Relaxed structures from a DFT study of SiClI adsorbed on Ru/Si-terminated CsCl-type RuSi(110)

They can include metastable forms and reference structures, such as a clean host or a free molecule. Learned potentials proposed many of the starting structures, and made any amorphous part.

A slab (ClIRu32Si33), relaxed in rev-vdW-DF2 with the first 32 atoms held:
67
Lattice="10.1525 0 0 -3.3842 9.5719 0 0 0 22.5" pbc="T T F"
Ru 0.846 1.196 6
Si 3.384 1.196 6
Ru 5.922 1.196 6
Si 8.46 1.196 6
Si 0 3.59 6
Ru 2.538 3.59 6
Si 5.076 3.59 6
Ru 7.614 3.59 6
Ru -0.846 5.982 6
Si 1.692 5.982 6
Ru 4.23 5.982 6
Si 6.768 5.982 6
Si -1.692 8.375 6
Ru 0.846 8.375 6
Si 3.384 8.375 6
Ru 5.922 8.375 6
Si 0 0 8.072
Ru 2.538 0 8.072
Si 5.076 0 8.072
Ru 7.614 0 8.072
Ru -0.846 2.393 8.072
Si 1.692 2.393 8.072
Ru 4.23 2.393 8.072
Si 6.768 2.393 8.072
Si -1.692 4.786 8.072
Ru 0.846 4.786 8.072
Si 3.384 4.786 8.072
Ru 5.922 4.786 8.072
Ru -2.538 7.179 8.072
Si 0 7.179 8.072
Ru 2.538 7.179 8.072
Si 5.076 7.179 8.072
Ru 0.843 1.199 10.088
Ru 5.924 1.196 10.089
Ru 2.522 3.597 10.111
Ru 7.615 3.588 10.089
Ru -0.831 5.969 10.111
Ru 4.218 5.995 10.111
Ru 0.864 8.366 10.111
Ru 5.919 8.378 10.088
Si 3.384 1.196 10.181
Si 8.46 1.196 10.187
Si -0.022 3.56 10.153
Si 5.087 3.582 10.178
Si 1.692 5.982 10.221
Si 6.769 5.983 10.181
Si -1.703 8.383 10.177
Si 3.404 8.405 10.153
Ru 2.525 0.017 12.124
Ru -0.842 2.403 12.124
Ru 4.239 2.369 12.125
Ru 5.948 4.785 12.125
Ru 7.594 7.186 12.124
Ru 4.221 9.564 12.124
Si 3.446 4.742 12.187
Ru 0.86 4.8 12.209
Si -0.058 7.22 12.196
Ru 2.529 7.16 12.21
Si 10.148 0.003 12.273
Si 1.695 2.409 12.309
Si 6.772 2.39 12.261
Si -1.669 4.808 12.315
Si 5.062 7.17 12.309
Si 1.68 9.543 12.315
Si 1.72 5.961 14.152
Cl 0.432 6.87 15.536
I 3.346 4.806 15.693

A slab (ClIRu32Si33), relaxed in rev-vdW-DF2 with the first 32 atoms held:
67
Lattice="10.1525 0 0 -3.3842 9.5719 0 0 0 22.5" pbc="T T F"
Ru 0.846 1.196 6
Si 3.384 1.196 6
Ru 5.922 1.196 6
Si 8.46 1.196 6
Si 0 3.59 6
Ru 2.538 3.59 6
Si 5.076 3.59 6
Ru 7.614 3.59 6
Ru -0.846 5.982 6
Si 1.692 5.982 6
Ru 4.23 5.982 6
Si 6.768 5.982 6
Si -1.692 8.375 6
Ru 0.846 8.375 6
Si 3.384 8.375 6
Ru 5.922 8.375 6
Si 0 0 8.072
Ru 2.538 0 8.072
Si 5.076 0 8.072
Ru 7.614 0 8.072
Ru -0.846 2.393 8.072
Si 1.692 2.393 8.072
Ru 4.23 2.393 8.072
Si 6.768 2.393 8.072
Si -1.692 4.786 8.072
Ru 0.846 4.786 8.072
Si 3.384 4.786 8.072
Ru 5.922 4.786 8.072
Ru -2.538 7.179 8.072
Si 0 7.179 8.072
Ru 2.538 7.179 8.072
Si 5.076 7.179 8.072
Ru 0.845 1.198 10.089
Ru 5.939 1.189 10.111
Ru 2.537 3.59 10.089
Ru 7.617 3.587 10.089
Ru -0.843 5.981 10.089
Ru 4.213 5.992 10.111
Ru 0.859 8.363 10.111
Ru 5.907 8.389 10.111
Si 3.374 1.204 10.178
Si 8.482 1.226 10.153
Si 0 3.59 10.187
Si 5.076 3.59 10.181
Si 1.672 5.952 10.153
Si 6.779 5.975 10.177
Si -1.693 8.375 10.181
Si 3.385 8.375 10.221
Ru 2.514 0 12.126
Ru 4.221 2.416 12.125
Ru 9.302 2.382 12.124
Ru 0.854 4.793 12.124
Ru 5.935 4.769 12.125
Ru -2.518 7.172 12.124
Si 5.015 0.044 12.185
Si 5.134 7.138 12.197
Ru 2.547 7.197 12.209
Ru 4.216 9.558 12.21
Si 1.688 2.395 12.261
Si 6.764 2.376 12.31
Si -1.688 4.783 12.273
Si 3.397 4.815 12.314
Si 0.015 7.188 12.309
Si 6.745 9.55 12.314
Si 3.354 8.395 14.153
Cl 4.634 7.479 15.538
I 1.731 9.556 15.692

A slab (ClIRu32Si33), relaxed in rev-vdW-DF2 with the first 32 atoms held:
67
Lattice="10.1525 0 0 -3.3842 9.5719 0 0 0 22.5" pbc="T T F"
Ru 0.846 1.196 6
Si 3.384 1.196 6
Ru 5.922 1.196 6
Si 8.46 1.196 6
Si 0 3.59 6
Ru 2.538 3.59 6
Si 5.076 3.59 6
Ru 7.614 3.59 6
Ru -0.846 5.982 6
Si 1.692 5.982 6
Ru 4.23 5.982 6
Si 6.768 5.982 6
Si -1.692 8.375 6
Ru 0.846 8.375 6
Si 3.384 8.375 6
Ru 5.922 8.375 6
Si 0 0 8.072
Ru 2.538 0 8.072
Si 5.076 0 8.072
Ru 7.614 0 8.072
Ru -0.846 2.393 8.072
Si 1.692 2.393 8.072
Ru 4.23 2.393 8.072
Si 6.768 2.393 8.072
Si -1.692 4.786 8.072
Ru 0.846 4.786 8.072
Si 3.384 4.786 8.072
Ru 5.922 4.786 8.072
Ru -2.538 7.179 8.072
Si 0 7.179 8.072
Ru 2.538 7.179 8.072
Si 5.076 7.179 8.072
Ru 0.854 1.197 10.081
Ru 5.917 1.193 10.082
Ru 2.502 3.623 10.137
Ru 7.622 3.583 10.079
Ru -0.831 5.979 10.102
Ru 4.201 6.01 10.138
Ru 5.914 8.379 10.089
Si 3.373 1.202 10.176
Si 8.456 1.188 10.168
Si -0.029 3.557 10.153
Si 5.093 3.574 10.169
Si 1.687 5.987 10.235
Si 6.778 5.981 10.172
Ru 0.892 8.343 10.152
Si -1.707 8.381 10.182
Si 3.396 8.381 10.17
Ru 2.541 0.004 12.12
Ru 7.587 0.002 12.118
Ru 4.227 2.385 12.115
Ru 9.312 2.354 12.113
Ru 5.982 4.771 12.112
Ru 7.579 7.183 12.12
Si 5.071 0.042 12.207
Si 3.512 4.735 12.173
Ru 0.771 4.809 12.218
Si -0.086 7.188 12.208
Si 1.699 2.4 12.281
Si 6.774 2.396 12.28
Si -1.691 4.783 12.304
Ru 2.596 7.098 12.324
Si 5.105 7.177 12.274
Si -3.379 9.555 12.286
Si 1.873 5.403 14.136
I 2.188 7.804 15.075
Cl 2.856 4.342 15.638

A slab (ClIRu32Si33), relaxed in rev-vdW-DF2 with the first 32 atoms held:
67
Lattice="10.1525 0 0 -3.3842 9.5719 0 0 0 22.5" pbc="T T F"
Ru 0.846 1.196 6
Si 3.384 1.196 6
Ru 5.922 1.196 6
Si 8.46 1.196 6
Si 0 3.59 6
Ru 2.538 3.59 6
Si 5.076 3.59 6
Ru 7.614 3.59 6
Ru -0.846 5.982 6
Si 1.692 5.982 6
Ru 4.23 5.982 6
Si 6.768 5.982 6
Si -1.692 8.375 6
Ru 0.846 8.375 6
Si 3.384 8.375 6
Ru 5.922 8.375 6
Si 0 0 8.072
Ru 2.538 0 8.072
Si 5.076 0 8.072
Ru 7.614 0 8.072
Ru -0.846 2.393 8.072
Si 1.692 2.393 8.072
Ru 4.23 2.393 8.072
Si 6.768 2.393 8.072
Si -1.692 4.786 8.072
Ru 0.846 4.786 8.072
Si 3.384 4.786 8.072
Ru 5.922 4.786 8.072
Ru -2.538 7.179 8.072
Si 0 7.179 8.072
Ru 2.538 7.179 8.072
Si 5.076 7.179 8.072
Ru 0.821 1.213 10.119
Ru 5.924 1.199 10.082
Ru 2.497 3.616 10.138
Ru 7.639 3.571 10.119
Ru -0.807 5.952 10.138
Ru 4.233 5.977 10.087
Ru 0.84 8.377 10.087
Ru 5.924 8.378 10.082
Si 3.389 1.191 10.184
Si 8.452 1.185 10.19
Si -0.014 3.57 10.201
Si 5.075 3.589 10.179
Si 1.712 6.011 10.161
Si 6.762 5.985 10.184
Si -1.693 8.375 10.179
Si 3.383 8.374 10.165
Ru 4.243 2.392 12.121
Ru 5.912 4.78 12.128
Ru 2.544 7.187 12.112
Ru 7.609 7.191 12.121
Ru 4.213 9.548 12.113
Ru -0.848 9.56 12.128
Si 1.731 2.36 12.218
Si 6.744 2.379 12.246
Ru 9.297 2.38 12.219
Si 8.416 4.811 12.218
Si 6.763 9.545 12.246
Si 5.066 0.006 12.291
Ru 0.845 4.784 12.264
Si 3.405 4.794 12.253
Si 0 7.201 12.253
Si 5.085 7.171 12.29
Si 0.644 4.517 14.464
I -0.783 2.485 15.067
Cl 1.207 5.366 16.258

A slab (ClIRu32Si33), relaxed in rev-vdW-DF2 with the first 32 atoms held:
67
Lattice="10.1525 0 0 -3.3842 9.5719 0 0 0 22.5" pbc="T T F"
Ru 0.846 1.196 6
Si 3.384 1.196 6
Ru 5.922 1.196 6
Si 8.46 1.196 6
Si 0 3.59 6
Ru 2.538 3.59 6
Si 5.076 3.59 6
Ru 7.614 3.59 6
Ru -0.846 5.982 6
Si 1.692 5.982 6
Ru 4.23 5.982 6
Si 6.768 5.982 6
Si -1.692 8.375 6
Ru 0.846 8.375 6
Si 3.384 8.375 6
Ru 5.922 8.375 6
Si 0 0 8.072
Ru 2.538 0 8.072
Si 5.076 0 8.072
Ru 7.614 0 8.072
Ru -0.846 2.393 8.072
Si 1.692 2.393 8.072
Ru 4.23 2.393 8.072
Si 6.768 2.393 8.072
Si -1.692 4.786 8.072
Ru 0.846 4.786 8.072
Si 3.384 4.786 8.072
Ru 5.922 4.786 8.072
Ru -2.538 7.179 8.072
Si 0 7.179 8.072
Ru 2.538 7.179 8.072
Si 5.076 7.179 8.072
Ru 0.887 1.17 10.136
Ru 5.898 1.214 10.119
Ru 2.563 3.572 10.119
Ru 7.614 3.587 10.082
Ru -0.84 5.981 10.087
Ru 4.229 5.981 10.082
Ru 0.806 8.407 10.139
Ru 5.919 8.381 10.087
Si 3.397 1.216 10.201
Si 8.461 1.197 10.179
Si -0.004 3.594 10.184
Si 5.084 3.601 10.19
Si 1.693 5.983 10.179
Si 6.769 5.984 10.164
Si -1.713 8.347 10.161
Si 3.391 8.373 10.183
Ru 7.625 0.006 12.128
Ru 9.294 2.394 12.121
Ru 0.848 4.798 12.128
Ru 5.94 4.81 12.112
Ru 2.545 7.167 12.12
Ru 7.609 7.17 12.112
Si 1.654 2.425 12.219
Ru 4.239 2.407 12.219
Si 6.793 2.407 12.246
Si 3.39 4.813 12.247
Si 1.739 9.546 12.217
Ru 2.538 0.002 12.265
Si -1.681 4.78 12.29
Si -0.001 7.156 12.252
Si 5.068 7.187 12.29
Si 6.748 9.564 12.255
Si 2.798 0.227 14.464
I 4.183 2.289 15.069
Cl -0.997 8.853 16.252
